Relaxed surfaces of CsDySb2Se4Te (Pnma)

Miller indices refer to the conventional cell with roughly a = 12.4 Å, b = 4.2 Å, c = 22.1 Å. A slab's termination, or an adsorbate's site, needn't be the most stable one. Unless it was free, the lattice is the bulk crystal's, which may come from another functional.

A (001) slab (4 Cs, 4 Dy, 8 Sb, 16 Se and 4 Te atoms), relaxed in r2SCAN+rVV10:
36
Lattice="4.1488 0 0 0 12.5521 0 0 0 39.2621" pbc="T T F"
Se 3.112 2.249 8.425
Sb 1.037 3.719 9.301
Te 3.112 6.166 10.303
Cs 3.112 0.011 11.261
Se 1.037 2.825 11.772
Sb 1.037 7.746 11.95
Dy 3.112 4.501 12.824
Se 3.112 9.412 12.899
Se 1.037 6.115 13.974
Se 1.037 12.355 14.326
Se 3.112 3.125 15.28
Dy 3.112 10.656 15.379
Sb 1.037 1.571 16.275
Se 1.037 9.043 16.558
Cs 3.112 6.17 17.23
Te 3.112 12.427 17.875
Sb 1.037 10.22 18.95
Se 1.037 3.775 19.214
Se 3.112 8.777 20.048
Sb 3.112 2.332 20.312
Te 1.037 0.125 21.387
Cs 1.037 6.382 22.032
Se 3.112 3.509 22.704
Sb 3.112 10.981 22.988
Dy 1.037 1.896 23.883
Se 1.037 9.427 23.982
Se 3.112 0.197 24.936
Se 3.112 6.437 25.288
Se 1.037 3.14 26.364
Dy 1.037 8.051 26.438
Sb 3.112 4.806 27.312
Se 3.112 9.727 27.49
Cs 1.037 12.542 28.001
Te 1.037 6.386 28.96
Sb 3.112 8.833 29.962
Se 1.037 10.303 30.838
